Relaxed structures from a DFT study of interstitial H near the interface of pseudomorphic Al0.25Ga0.75N on GaN(0001)

They can include metastable forms and reference structures, such as a clean host or a free molecule. Learned potentials proposed many of the starting structures, and made any amorphous part.

A periodic cell (Al20Ga140HN160, net moment 1 μB), relaxed in r2SCAN:
321
Lattice="12.7344 0 0 0 11.0283 0 0 0 25.7721" pbc="T T T"
N 3.183 1.84 0.665
N 6.367 1.839 0.704
N 9.546 1.837 0.659
N 12.731 1.842 0.711
N 1.588 4.594 0.714
N 4.774 4.593 0.711
N 7.955 4.596 0.704
N 11.143 4.593 0.711
N 0 7.352 0.665
N 3.18 7.354 0.711
N 6.367 7.354 0.659
N 9.546 7.356 0.704
N 1.591 10.108 0.702
N 4.774 10.108 0.705
N 7.959 10.109 0.707
N 11.137 10.108 0.704
Ga 1.595 0.919 1.322
Ga 4.773 0.92 1.325
Ga 7.962 0.921 1.331
Ga 11.131 0.92 1.325
Ga 3.181 3.671 1.334
Ga 6.368 3.674 1.337
Ga 9.545 3.668 1.325
Ga 12.733 3.677 1.346
Ga 1.585 6.436 1.334
Ga 4.782 6.438 1.323
Ga 7.952 6.436 1.329
Ga 11.142 6.438 1.322
Ga 3.182 9.194 1.336
Ga 6.366 9.184 1.33
Ga 9.547 9.19 1.342
Ga 12.731 9.188 1.324
N 1.592 0.914 3.277
N 4.778 0.917 3.28
N 7.959 0.919 3.287
N 11.132 0.917 3.28
N 3.18 3.675 3.302
N 6.37 3.673 3.288
N 9.543 3.671 3.28
N 12.733 3.677 3.31
N 1.588 6.433 3.303
N 4.782 6.438 3.277
N 7.955 6.433 3.286
N 11.136 6.438 3.277
N 3.183 9.196 3.288
N 6.367 9.188 3.286
N 9.547 9.19 3.293
N 12.73 9.194 3.28
Ga 3.184 1.822 3.905
Ga 6.367 1.837 3.923
Ga 9.546 1.837 3.926
Ga 12.729 1.82 3.901
Ga 1.59 4.595 3.93
Ga 4.787 4.602 3.902
Ga 7.957 4.596 3.921
Ga 11.124 4.602 3.901
Ga 3.195 7.36 3.902
Ga 6.37 7.354 3.926
Ga 9.544 7.354 3.923
Ga 12.718 7.362 3.906
Ga 1.589 10.106 3.92
Ga 4.779 10.11 3.921
Ga 7.956 10.11 3.925
Ga 11.137 10.109 3.921
N 3.187 1.809 5.86
N 6.366 1.839 5.881
N 9.547 1.839 5.882
N 12.726 1.807 5.857
N 4.798 4.606 5.858
N 7.956 4.598 5.878
N 11.112 4.606 5.857
N 3.203 7.369 5.858
N 6.367 7.353 5.882
N 9.545 7.352 5.88
N 12.709 7.37 5.86
N 1.589 10.105 5.879
N 4.78 10.108 5.879
N 7.956 10.11 5.882
N 11.133 10.107 5.878
N 1.588 4.594 5.955
Ga 3.255 3.633 6.433
Ga 12.655 3.631 6.43
Ga 1.589 6.519 6.434
Ga 1.589 0.911 6.514
Ga 4.785 0.909 6.52
Ga 7.956 0.917 6.521
Ga 11.128 0.908 6.519
Ga 6.377 3.674 6.52
Ga 9.534 3.675 6.52
Ga 4.78 6.437 6.516
Ga 7.957 6.434 6.52
Ga 11.131 6.437 6.515
Ga 3.189 9.203 6.519
Ga 6.369 9.189 6.521
Ga 9.544 9.188 6.521
Ga 12.724 9.203 6.52
N 3.217 3.654 8.422
N 12.689 3.651 8.42
Ga 1.583 4.591 8.427
N 1.589 6.474 8.422
N 1.59 0.921 8.472
N 4.773 0.919 8.477
N 7.957 0.919 8.477
N 11.141 0.918 8.476
N 6.363 3.677 8.479
N 9.548 3.677 8.476
N 4.77 6.431 8.473
N 7.957 6.433 8.476
N 11.143 6.432 8.472
N 3.182 9.189 8.479
N 6.365 9.19 8.477
N 9.549 9.189 8.479
N 12.732 9.19 8.476
Ga 3.181 1.828 9.117
Ga 6.367 1.837 9.118
Ga 9.547 1.838 9.115
Ga 12.733 1.825 9.117
Ga 4.779 4.601 9.119
Ga 7.957 4.597 9.117
Ga 11.13 4.602 9.117
Ga 3.19 7.354 9.118
Ga 6.368 7.353 9.115
Ga 9.546 7.352 9.117
Ga 12.723 7.355 9.117
Ga 1.589 10.108 9.117
Ga 4.778 10.109 9.117
Ga 7.956 10.11 9.117
Ga 11.139 10.109 9.117
H 1.653 4.635 10.332
N -0.001 1.84 11.072
N 3.183 1.843 11.07
N 6.366 1.837 11.075
N 9.55 1.84 11.069
N 4.768 4.595 11.075
N 7.96 4.599 11.073
N 11.143 4.596 11.072
N 3.178 7.35 11.075
N 9.552 7.348 11.074
N 0.003 7.353 11.07
N 6.363 7.35 11.069
N 1.588 10.115 11.075
N 4.778 10.111 11.073
N 7.955 10.11 11.074
N 11.142 10.111 11.073
N 1.6 4.602 11.341
Ga 1.592 0.922 11.723
Ga 4.778 0.915 11.718
Ga 7.959 0.919 11.715
Ga 11.134 0.916 11.716
Ga 6.373 3.676 11.706
Ga 9.544 3.674 11.716
Ga 4.776 6.435 11.723
Ga 7.956 6.436 11.716
Ga 11.143 6.436 11.722
Ga 3.185 9.199 11.707
Ga 6.367 9.187 11.716
Ga 9.548 9.19 11.704
Ga 12.729 9.197 11.718
Ga 3.243 3.64 11.787
Ga 12.682 3.647 11.759
Ga 1.589 6.506 11.787
N 1.623 0.94 13.681
N 4.743 0.937 13.677
N 7.99 0.938 13.675
N 11.111 0.938 13.676
N 3.195 3.634 13.721
N 9.551 3.642 13.676
N 6.367 3.678 13.652
N 12.725 3.672 13.687
N 1.56 6.467 13.721
N 4.804 6.452 13.681
N 7.927 6.452 13.676
N 11.175 6.452 13.681
N 3.184 9.192 13.653
N 6.367 9.154 13.675
N 9.55 9.191 13.651
N 12.732 9.156 13.678
Al 3.186 1.829 14.303
Ga 6.368 1.839 14.295
Al 9.549 1.839 14.282
Ga 12.732 1.83 14.312
Ga 1.591 4.596 14.314
Ga 4.787 4.6 14.315
Ga 7.959 4.596 14.295
Ga 11.134 4.599 14.311
Ga 3.192 7.362 14.316
Al 6.368 7.354 14.283
Ga 9.548 7.354 14.295
Al 12.726 7.361 14.303
Ga 1.591 10.109 14.298
Ga 4.777 10.11 14.296
Ga 7.959 10.11 14.293
Ga 11.139 10.11 14.296
N 3.183 1.834 16.189
N 9.55 1.84 16.174
N 6.366 7.353 16.175
N 12.729 7.356 16.189
N 7.989 10.092 16.248
N -0.001 1.872 16.261
N 6.366 1.875 16.25
N 1.56 4.578 16.262
N 4.809 4.58 16.263
N 7.927 4.578 16.25
N 11.17 4.58 16.261
N 3.186 7.391 16.264
N 9.549 7.389 16.25
N 1.622 10.091 16.253
N 4.744 10.092 16.251
N 11.109 10.093 16.25
Ga 1.596 0.92 16.864
Ga 4.771 0.921 16.86
Ga 7.964 0.923 16.853
Ga 11.132 0.922 16.859
Ga 3.184 3.668 16.862
Al 6.369 3.676 16.855
Ga 9.547 3.669 16.859
Al 12.731 3.676 16.858
Ga 1.584 6.44 16.862
Ga 4.784 6.44 16.864
Ga 7.951 6.437 16.855
Ga 11.143 6.439 16.863
Al 3.183 9.194 16.857
Ga 6.367 9.184 16.854
Al 9.549 9.191 16.85
Ga 12.731 9.187 16.861
N 6.367 3.676 18.744
N 12.732 3.677 18.746
N 3.182 9.192 18.745
N 9.549 9.191 18.74
N 1.623 0.938 18.817
N 4.742 0.938 18.814
N 7.991 0.939 18.809
N 11.107 0.939 18.813
N 3.183 3.638 18.815
N 9.549 3.638 18.812
N 1.557 6.454 18.815
N 4.808 6.454 18.816
N 7.924 6.453 18.81
N 11.173 6.453 18.816
N 6.366 9.152 18.81
N 12.733 9.154 18.814
Al 3.183 1.838 19.416
Ga 6.367 1.845 19.416
Al 9.549 1.838 19.414
Ga 12.732 1.845 19.417
Ga 1.585 4.592 19.418
Ga 4.781 4.592 19.417
Ga 7.952 4.593 19.416
Ga 11.146 4.592 19.417
Ga 3.183 7.36 19.417
Al 6.367 7.353 19.415
Ga 9.548 7.36 19.415
Al 12.732 7.353 19.416
Ga 1.596 10.107 19.419
Ga 4.769 10.106 19.416
Ga 7.963 10.107 19.412
Ga 11.134 10.107 19.416
N 3.182 1.839 21.302
N 9.549 1.839 21.3
N 6.366 7.353 21.301
N 12.733 7.352 21.303
N 6.366 1.877 21.371
N 12.733 1.877 21.372
N 1.557 4.577 21.373
N 4.807 4.577 21.372
N 7.924 4.577 21.371
N 11.174 4.577 21.372
N 3.182 7.391 21.373
N 9.549 7.391 21.371
N 1.623 10.091 21.374
N 4.741 10.091 21.371
N 7.99 10.091 21.368
N 11.107 10.091 21.371
Ga 1.597 0.924 21.974
Ga 4.767 0.923 21.973
Ga 7.964 0.923 21.971
Ga 11.134 0.923 21.973
Ga 3.182 3.669 21.974
Al 6.365 3.676 21.974
Ga 9.549 3.669 21.973
Al 12.733 3.677 21.975
Ga 1.584 6.437 21.974
Ga 4.78 6.438 21.974
Ga 7.951 6.438 21.972
Ga 11.147 6.438 21.974
Al 3.182 9.19 21.974
Ga 6.366 9.184 21.972
Al 9.548 9.191 21.973
Ga 12.732 9.183 21.973
N 1.625 0.941 23.93
N 4.738 0.94 23.928
N 7.992 0.939 23.925
N 11.106 0.94 23.928
N 3.181 3.637 23.93
N 9.549 3.636 23.928
N 6.365 3.676 23.864
N 12.733 3.677 23.867
N 1.555 6.453 23.93
N 4.808 6.454 23.93
N 7.922 6.454 23.926
N 11.176 6.454 23.93
N 12.732 9.149 23.928
N 3.182 9.19 23.865
N 6.366 9.15 23.926
N 9.548 9.191 23.863
Al 3.183 1.839 24.538
Ga 6.367 1.842 24.526
Al 9.548 1.838 24.535
Ga 12.732 1.843 24.529
Ga 1.586 4.593 24.531
Ga 4.777 4.593 24.529
Ga 7.953 4.594 24.525
Ga 11.144 4.593 24.529
Ga 3.181 7.357 24.529
Al 6.366 7.353 24.535
Ga 9.548 7.358 24.526
Al 12.733 7.352 24.538
Ga 1.594 10.107 24.524
Ga 4.771 10.107 24.526
Ga 7.961 10.108 24.528
Ga 11.136 10.107 24.526

A periodic cell (Al20Ga140HN160, net moment 1 μB), relaxed in r2SCAN:
321
Lattice="12.7344 0 0 0 11.0283 0 0 0 25.7721" pbc="T T T"
N 3.181 1.84 0.663
N 6.365 1.842 0.708
N 9.547 1.84 0.663
N 12.731 1.842 0.708
N 1.587 4.596 0.708
N 4.775 4.596 0.708
N 7.954 4.597 0.708
N 11.141 4.596 0.708
N 3.181 7.356 0.708
N 6.365 7.355 0.663
N 9.547 7.357 0.709
N 12.731 7.354 0.662
N 1.591 10.11 0.708
N 4.771 10.11 0.708
N 7.958 10.111 0.709
N 11.138 10.11 0.708
Ga 1.594 0.924 1.332
Ga 4.768 0.924 1.333
Ga 7.961 0.924 1.335
Ga 11.134 0.924 1.333
Ga 3.181 3.672 1.332
Ga 6.365 3.678 1.345
Ga 9.547 3.672 1.333
Ga 12.731 3.678 1.344
Ga 1.584 6.439 1.333
Ga 4.778 6.439 1.333
Ga 7.951 6.438 1.334
Ga 11.144 6.439 1.333
Ga 3.181 9.192 1.345
Ga 6.364 9.187 1.334
Ga 9.547 9.193 1.346
Ga 12.731 9.186 1.333
N 1.591 0.921 3.288
N 4.771 0.922 3.288
N 7.958 0.922 3.29
N 11.136 0.922 3.288
N 3.181 3.676 3.287
N 6.365 3.678 3.295
N 9.546 3.675 3.288
N 12.73 3.679 3.295
N 1.587 6.437 3.288
N 4.775 6.438 3.288
N 7.954 6.437 3.29
N 11.141 6.438 3.288
N 3.182 9.191 3.296
N 6.364 9.191 3.29
N 9.547 9.193 3.298
N 12.73 9.189 3.288
Ga 3.181 1.84 3.926
Ga 6.364 1.839 3.928
Ga 9.548 1.84 3.931
Ga 12.731 1.839 3.923
Ga 1.59 4.598 3.923
Ga 4.774 4.599 3.923
Ga 7.957 4.598 3.927
Ga 11.137 4.599 3.923
Ga 3.181 7.353 3.927
Ga 6.364 7.355 3.931
Ga 9.547 7.354 3.928
Ga 12.731 7.354 3.93
Ga 1.588 10.109 3.923
Ga 4.773 10.112 3.928
Ga 7.955 10.112 3.928
Ga 11.14 10.112 3.928
N 3.181 1.84 5.879
N 6.364 1.84 5.884
N 9.548 1.84 5.885
N 12.731 1.839 5.877
N 1.589 4.598 5.877
N 4.777 4.6 5.876
N 7.956 4.598 5.882
N 11.134 4.6 5.876
N 3.181 7.352 5.883
N 6.365 7.356 5.885
N 9.547 7.356 5.883
N 12.731 7.352 5.885
N 1.589 10.105 5.876
N 4.772 10.112 5.884
N 7.956 10.113 5.884
N 11.14 10.112 5.884
Ga 1.588 0.916 6.506
Ga 4.771 0.922 6.521
Ga 7.956 0.922 6.521
Ga 11.141 0.922 6.521
Ga 3.185 3.681 6.506
Ga 6.365 3.679 6.519
Ga 9.547 3.679 6.519
Ga 12.727 3.68 6.505
Ga 1.589 6.433 6.521
Ga 4.773 6.435 6.519
Ga 7.956 6.436 6.52
Ga 11.138 6.435 6.519
Ga 3.181 9.191 6.52
Ga 6.364 9.194 6.521
Ga 9.548 9.194 6.521
Ga 12.731 9.191 6.52
N 1.589 0.895 8.452
N 4.77 0.922 8.477
N 7.956 0.922 8.476
N 11.143 0.923 8.477
N 3.203 3.691 8.452
N 6.368 3.678 8.477
N 9.544 3.678 8.475
N 12.709 3.691 8.454
N 1.589 6.431 8.477
N 4.776 6.438 8.475
N 7.956 6.436 8.475
N 11.136 6.438 8.475
N 3.183 9.187 8.477
N 6.364 9.195 8.476
N 9.547 9.195 8.478
N 12.729 9.187 8.475
Ga 0.005 1.843 9.109
Ga 3.172 1.845 9.107
Ga 6.363 1.839 9.113
Ga 9.549 1.841 9.111
Ga 1.59 4.587 9.109
Ga 4.779 4.602 9.11
Ga 7.957 4.599 9.113
Ga 11.13 4.602 9.11
Ga 3.181 7.349 9.114
Ga 6.365 7.357 9.111
Ga 9.546 7.356 9.113
Ga 12.731 7.35 9.111
Ga 1.588 10.102 9.11
Ga 4.772 10.113 9.113
Ga 7.955 10.114 9.114
Ga 11.142 10.113 9.113
H 1.589 2.759 9.952
N 3.198 1.83 11.084
N 6.367 1.838 11.07
N 9.545 1.84 11.065
N 12.714 1.828 11.089
N 1.591 4.619 11.089
N 4.771 4.599 11.069
N 7.958 4.598 11.07
N 11.137 4.599 11.069
N 3.183 7.356 11.07
N 6.365 7.353 11.065
N 9.547 7.35 11.07
N 12.729 7.358 11.065
N 1.587 10.112 11.069
N 4.778 10.11 11.07
N 7.954 10.112 11.07
N 11.138 10.11 11.07
Ga 1.59 0.917 11.718
Ga 4.786 0.914 11.717
Ga 7.957 0.921 11.71
Ga 11.123 0.914 11.717
Ga 3.185 3.68 11.718
Ga 6.365 3.678 11.698
Ga 9.547 3.676 11.709
Ga 12.726 3.681 11.707
Ga 4.774 6.437 11.709
Ga 7.954 6.435 11.709
Ga 11.141 6.437 11.709
Ga 1.587 6.454 11.717
Ga 3.183 9.195 11.698
Ga 6.366 9.188 11.709
Ga 9.546 9.189 11.698
Ga 12.729 9.193 11.709
N 6.364 3.678 13.646
N 3.181 9.194 13.646
N 9.547 9.191 13.646
N 1.62 0.938 13.674
N 4.745 0.937 13.675
N 7.987 0.939 13.67
N 11.105 0.937 13.676
N 3.181 3.643 13.674
N 9.547 3.642 13.67
N 12.73 3.679 13.651
N 1.558 6.458 13.676
N 4.803 6.453 13.669
N 7.925 6.452 13.669
N 11.171 6.453 13.67
N 6.364 9.156 13.67
N 12.73 9.158 13.67
Al 3.182 1.839 14.275
Ga 6.366 1.841 14.289
Al 9.546 1.841 14.276
Ga 12.73 1.84 14.287
Ga 1.588 4.599 14.287
Ga 4.774 4.598 14.288
Ga 7.955 4.597 14.286
Ga 11.138 4.598 14.288
Ga 3.182 7.356 14.289
Al 6.365 7.354 14.274
Ga 9.547 7.354 14.286
Al 12.73 7.356 14.276
Ga 1.589 10.11 14.289
Ga 4.773 10.109 14.289
Ga 7.956 10.111 14.287
Ga 11.138 10.109 14.289
N 3.181 1.84 16.168
N 9.547 1.841 16.169
N 6.365 1.876 16.244
N 12.731 1.876 16.243
N 1.558 4.58 16.243
N 4.804 4.58 16.244
N 7.925 4.579 16.242
N 11.17 4.58 16.244
N 3.181 7.391 16.244
N 6.364 7.354 16.167
N 9.547 7.39 16.242
N 12.73 7.355 16.169
N 1.62 10.093 16.244
N 4.742 10.093 16.244
N 7.987 10.094 16.243
N 11.108 10.093 16.244
Ga 1.595 0.925 16.847
Ga 4.766 0.924 16.848
Ga 7.962 0.924 16.848
Ga 11.133 0.925 16.848
Ga 3.18 3.671 16.847
Al 6.364 3.679 16.844
Ga 9.547 3.672 16.848
Al 12.731 3.678 16.843
Ga 1.583 6.439 16.847
Ga 4.779 6.439 16.848
Ga 7.95 6.439 16.847
Ga 11.145 6.439 16.848
Al 3.181 9.192 16.845
Ga 6.364 9.185 16.848
Al 9.547 9.192 16.843
Ga 12.731 9.185 16.849
N 6.364 3.678 18.735
N 12.731 3.678 18.734
N 3.18 9.193 18.735
N 9.547 9.192 18.734
N 1.622 0.94 18.804
N 4.739 0.94 18.804
N 7.989 0.94 18.804
N 11.106 0.94 18.804
N 3.18 3.64 18.803
N 9.547 3.64 18.804
N 1.556 6.455 18.804
N 4.806 6.455 18.804
N 7.923 6.454 18.803
N 11.172 6.455 18.804
N 6.364 9.154 18.804
N 12.731 9.154 18.805
Al 3.181 1.84 19.407
Ga 6.364 1.847 19.409
Al 9.548 1.84 19.407
Ga 12.731 1.847 19.408
Ga 1.583 4.594 19.408
Ga 4.778 4.594 19.409
Ga 7.95 4.594 19.409
Ga 11.145 4.594 19.409
Ga 3.181 7.361 19.409
Al 6.364 7.354 19.407
Ga 9.547 7.361 19.409
Al 12.731 7.354 19.407
Ga 1.594 10.108 19.409
Ga 4.767 10.108 19.409
Ga 7.962 10.108 19.409
Ga 11.133 10.108 19.409
N 3.181 1.84 21.296
N 9.548 1.84 21.296
N 6.364 7.354 21.296
N 12.731 7.354 21.296
N 6.364 1.878 21.366
N 12.731 1.878 21.366
N 1.556 4.578 21.365
N 4.805 4.578 21.366
N 7.923 4.578 21.366
N 11.172 4.578 21.366
N 3.181 7.392 21.366
N 9.548 7.392 21.366
N 1.622 10.092 21.366
N 4.739 10.092 21.366
N 7.989 10.092 21.366
N 11.106 10.092 21.366
Ga 1.595 0.925 21.97
Ga 4.766 0.925 21.97
Ga 7.962 0.925 21.97
Ga 11.133 0.925 21.97
Ga 3.18 3.671 21.97
Al 6.364 3.678 21.971
Ga 9.548 3.671 21.97
Al 12.731 3.678 21.97
Ga 1.582 6.439 21.97
Ga 4.779 6.439 21.97
Ga 7.949 6.439 21.97
Ga 11.146 6.439 21.97
Al 3.18 9.192 21.971
Ga 6.364 9.185 21.97
Al 9.547 9.192 21.971
Ga 12.731 9.185 21.97
N 1.624 0.941 23.926
N 4.738 0.941 23.926
N 7.991 0.941 23.926
N 11.104 0.941 23.926
N 3.18 3.638 23.926
N 9.547 3.638 23.926
N 6.364 3.678 23.863
N 12.731 3.678 23.863
N 1.554 6.455 23.925
N 4.807 6.456 23.926
N 7.921 6.455 23.926
N 11.174 6.456 23.926
N 3.18 9.192 23.863
N 6.364 9.152 23.926
N 9.547 9.192 23.863
N 12.731 9.152 23.925
Al 3.181 1.84 24.537
Ga 6.364 1.844 24.528
Al 9.548 1.84 24.537
Ga 12.731 1.844 24.528
Ga 1.585 4.595 24.528
Ga 4.776 4.595 24.528
Ga 7.952 4.595 24.528
Ga 11.143 4.595 24.528
Ga 3.181 7.359 24.528
Al 6.364 7.354 24.538
Ga 9.548 7.359 24.529
Al 12.731 7.354 24.537
Ga 1.593 10.109 24.528
Ga 4.769 10.109 24.529
Ga 7.96 10.109 24.529
Ga 11.136 10.109 24.529

A periodic cell (Al20Ga140HN160, charge +1), relaxed in r2SCAN:
321
Lattice="12.7344 0 0 0 11.0283 0 0 0 25.7721" pbc="T T T"
N 3.18 1.84 0.665
N 6.364 1.842 0.71
N 9.548 1.84 0.663
N 12.731 1.842 0.71
N 1.587 4.596 0.71
N 4.774 4.596 0.709
N 7.955 4.596 0.708
N 11.141 4.596 0.709
N 3.18 7.356 0.709
N 6.364 7.354 0.663
N 9.548 7.356 0.709
N 12.731 7.354 0.664
N 1.59 10.11 0.71
N 4.771 10.11 0.71
N 7.958 10.11 0.708
N 11.137 10.11 0.709
Ga 1.593 0.924 1.33
Ga 4.768 0.924 1.33
Ga 7.962 0.923 1.329
Ga 11.134 0.923 1.33
Ga 3.18 3.672 1.33
Ga 6.365 3.679 1.34
Ga 9.548 3.672 1.33
Ga 12.731 3.678 1.341
Ga 1.583 6.438 1.33
Ga 4.777 6.439 1.329
Ga 7.951 6.438 1.33
Ga 11.144 6.438 1.331
Ga 3.18 9.191 1.34
Ga 6.365 9.186 1.328
Ga 9.548 9.192 1.342
Ga 12.73 9.186 1.329
N 1.591 0.921 3.291
N 4.773 0.921 3.29
N 7.961 0.921 3.287
N 11.139 0.921 3.288
N 3.182 3.676 3.291
N 6.367 3.679 3.294
N 9.55 3.675 3.289
N 12.732 3.678 3.296
N 1.587 6.436 3.289
N 4.776 6.437 3.287
N 7.956 6.436 3.288
N 11.142 6.435 3.289
N 3.181 9.19 3.294
N 6.367 9.188 3.287
N 9.549 9.191 3.296
N 12.731 9.188 3.288
Ga 3.182 1.839 3.921
Ga 6.37 1.84 3.913
Ga 9.55 1.84 3.923
Ga 12.73 1.839 3.918
Ga 1.589 4.598 3.917
Ga 4.775 4.599 3.915
Ga 7.96 4.598 3.919
Ga 11.14 4.597 3.921
Ga 3.181 7.351 3.919
Ga 6.367 7.353 3.922
Ga 9.549 7.353 3.921
Ga 12.731 7.353 3.924
Ga 1.588 10.108 3.916
Ga 4.775 10.107 3.913
Ga 7.957 10.111 3.919
Ga 11.141 10.111 3.92
N 3.185 1.837 5.888
N 6.374 1.842 5.874
N 9.552 1.84 5.882
N 12.731 1.84 5.879
N 1.589 4.598 5.879
N 4.779 4.599 5.876
N 7.961 4.597 5.88
N 11.143 4.595 5.882
N 3.182 7.351 5.88
N 6.368 7.352 5.881
N 9.55 7.353 5.88
N 12.732 7.352 5.883
N 1.589 10.105 5.877
N 4.776 10.102 5.874
N 7.958 10.111 5.88
N 11.141 10.11 5.881
Ga 1.582 0.912 6.492
Ga 4.791 0.911 6.477
Ga 7.963 0.919 6.508
Ga 11.14 0.918 6.51
Ga 3.185 3.688 6.492
Ga 6.37 3.68 6.506
Ga 9.551 3.678 6.511
Ga 12.733 3.677 6.512
Ga 1.59 6.436 6.509
Ga 4.776 6.437 6.509
Ga 7.96 6.434 6.511
Ga 11.14 6.433 6.512
Ga 3.181 9.188 6.505
Ga 6.37 9.189 6.507
Ga 9.55 9.19 6.511
Ga 12.729 9.189 6.51
N 4.806 0.902 8.448
N 1.593 0.913 8.462
N 7.962 0.921 8.469
N 11.143 0.918 8.472
N 0.005 3.674 8.479
N 3.19 3.678 8.461
N 6.368 3.68 8.471
N 9.552 3.678 8.471
N 1.592 6.433 8.472
N 4.774 6.436 8.47
N 7.958 6.435 8.47
N 11.14 6.432 8.471
N 3.18 9.19 8.471
N 6.367 9.19 8.469
N 9.548 9.191 8.473
N 12.731 9.189 8.471
Ga 3.222 1.816 8.95
Ga 6.38 1.845 9.09
Ga 9.552 1.842 9.1
Ga 12.729 1.832 9.099
Ga 1.595 4.602 9.098
Ga 4.78 4.602 9.097
Ga 7.964 4.601 9.103
Ga 11.142 4.596 9.106
Ga 3.183 7.35 9.103
Ga 6.369 7.353 9.098
Ga 9.55 7.352 9.105
Ga 12.729 7.35 9.1
Ga 1.585 10.102 9.098
Ga 4.777 10.098 9.09
Ga 7.957 10.112 9.101
Ga 11.139 10.108 9.105
H 2.215 2.401 10.691
N 3.062 1.907 11.01
N 0.005 1.828 11.071
N 9.538 1.846 11.056
N 6.337 1.852 11.054
N 1.606 4.59 11.07
N 4.794 4.624 11.061
N 7.962 4.605 11.062
N 11.143 4.593 11.065
N 3.18 7.349 11.064
N 12.724 7.343 11.056
N 6.366 7.371 11.055
N 9.546 7.354 11.063
N 1.573 10.08 11.062
N 4.749 10.131 11.055
N 7.945 10.123 11.061
N 11.136 10.114 11.065
Ga 4.822 0.894 11.722
Ga 7.955 0.927 11.703
Ga 11.119 0.921 11.705
Ga 6.377 3.695 11.7
Ga 9.548 3.681 11.707
Ga 12.727 3.679 11.708
Ga 1.579 6.444 11.706
Ga 7.955 6.444 11.706
Ga 11.133 6.431 11.707
Ga 4.786 6.464 11.709
Ga 3.171 9.179 11.7
Ga 6.364 9.199 11.703
Ga 9.539 9.194 11.693
Ga 12.706 9.167 11.708
Ga 1.499 0.813 11.783
Ga 3.232 3.808 11.784
N 4.716 0.955 13.642
N 6.36 3.686 13.641
N 12.729 3.679 13.648
N 3.171 9.194 13.642
N 9.538 9.197 13.638
N 1.607 0.93 13.692
N 7.972 0.947 13.659
N 11.099 0.942 13.662
N 9.543 3.646 13.663
N 3.183 3.657 13.693
N 1.553 6.455 13.664
N 4.8 6.46 13.665
N 7.918 6.46 13.662
N 11.164 6.454 13.664
N 6.351 9.168 13.659
N 12.722 9.156 13.666
Al 3.166 1.848 14.285
Al 9.538 1.845 14.273
Ga 12.71 1.847 14.303
Ga 6.359 1.854 14.289
Ga 1.573 4.609 14.305
Ga 4.786 4.614 14.311
Ga 7.956 4.606 14.288
Ga 11.132 4.601 14.29
Ga 3.176 7.355 14.292
Al 6.361 7.364 14.274
Ga 9.542 7.359 14.286
Al 12.722 7.354 14.277
Ga 1.578 10.093 14.311
Ga 4.759 10.111 14.289
Ga 7.949 10.117 14.286
Ga 11.129 10.113 14.288
N 3.173 1.844 16.166
N 9.54 1.843 16.162
N 6.354 1.879 16.234
N 12.724 1.879 16.246
N 1.552 4.583 16.247
N 7.92 4.583 16.238
N 11.165 4.582 16.24
N 3.176 7.394 16.241
N 6.359 7.361 16.163
N 9.543 7.394 16.238
N 12.726 7.356 16.165
N 4.733 10.101 16.235
N 7.98 10.098 16.236
N 11.102 10.096 16.239
N 4.801 4.586 16.251
N 1.613 10.093 16.251
Ga 7.956 0.928 16.849
Al 6.362 3.682 16.85
Ga 7.945 6.444 16.85
Ga 6.359 9.191 16.849
Al 9.541 9.195 16.844
Ga 1.587 0.927 16.856
Ga 4.759 0.929 16.855
Ga 11.123 0.926 16.853
Ga 3.176 3.676 16.857
Ga 9.542 3.674 16.85
Al 12.724 3.682 16.852
Ga 1.577 6.445 16.856
Ga 4.776 6.448 16.856
Ga 11.139 6.442 16.851
Al 3.176 9.194 16.851
Ga 12.721 9.185 16.856
N 6.361 3.68 18.735
N 12.727 3.681 18.737
N 3.177 9.195 18.735
N 9.542 9.195 18.731
N 1.617 0.943 18.805
N 4.734 0.943 18.803
N 7.983 0.943 18.8
N 11.101 0.942 18.803
N 3.176 3.642 18.805
N 9.543 3.642 18.802
N 1.552 6.457 18.805
N 4.801 6.458 18.805
N 7.918 6.457 18.801
N 11.168 6.457 18.802
N 6.359 9.158 18.8
N 12.726 9.156 18.805
Al 3.176 1.843 19.413
Ga 6.36 1.849 19.414
Al 9.543 1.843 19.41
Ga 12.726 1.849 19.414
Ga 1.578 4.596 19.415
Ga 4.775 4.596 19.413
Ga 7.947 4.597 19.412
Ga 11.14 4.597 19.413
Ga 3.177 7.364 19.415
Al 6.361 7.358 19.41
Ga 9.543 7.364 19.411
Al 12.726 7.356 19.412
Ga 1.59 10.11 19.414
Ga 4.763 10.11 19.414
Ga 7.957 10.111 19.411
Ga 11.128 10.11 19.413
N 3.178 1.842 21.298
N 9.544 1.842 21.296
N 6.362 7.357 21.296
N 12.728 7.356 21.297
N 6.361 1.88 21.366
N 12.728 1.879 21.367
N 1.553 4.58 21.367
N 4.803 4.58 21.366
N 7.92 4.58 21.366
N 11.169 4.58 21.366
N 3.178 7.394 21.368
N 9.545 7.394 21.365
N 1.619 10.094 21.367
N 4.737 10.094 21.367
N 7.986 10.094 21.364
N 11.103 10.094 21.366
Ga 1.592 0.926 21.973
Ga 4.763 0.927 21.973
Ga 7.96 0.926 21.972
Ga 11.129 0.926 21.972
Ga 3.178 3.672 21.973
Al 6.362 3.68 21.973
Ga 9.545 3.672 21.972
Al 12.728 3.68 21.973
Ga 1.579 6.44 21.973
Ga 4.777 6.441 21.972
Ga 7.947 6.441 21.971
Ga 11.143 6.441 21.972
Al 3.178 9.194 21.974
Ga 6.362 9.187 21.972
Al 9.544 9.194 21.972
Ga 12.728 9.186 21.972
N 1.622 0.942 23.928
N 4.736 0.942 23.928
N 7.989 0.942 23.927
N 11.103 0.942 23.927
N 3.179 3.639 23.928
N 9.546 3.639 23.926
N 6.362 3.679 23.864
N 12.729 3.679 23.864
N 1.552 6.456 23.927
N 4.806 6.456 23.927
N 7.92 6.456 23.926
N 11.172 6.456 23.927
N 3.179 9.193 23.864
N 6.362 9.153 23.927
N 9.546 9.193 23.863
N 12.729 9.153 23.927
Al 3.179 1.841 24.538
Ga 6.363 1.845 24.528
Al 9.546 1.841 24.537
Ga 12.73 1.845 24.529
Ga 1.583 4.595 24.529
Ga 4.775 4.596 24.528
Ga 7.951 4.596 24.527
Ga 11.142 4.596 24.528
Ga 3.179 7.359 24.528
Al 6.363 7.355 24.537
Ga 9.546 7.359 24.528
Al 12.729 7.355 24.537
Ga 1.591 10.11 24.529
Ga 4.767 10.11 24.528
Ga 7.959 10.11 24.528
Ga 11.134 10.11 24.528
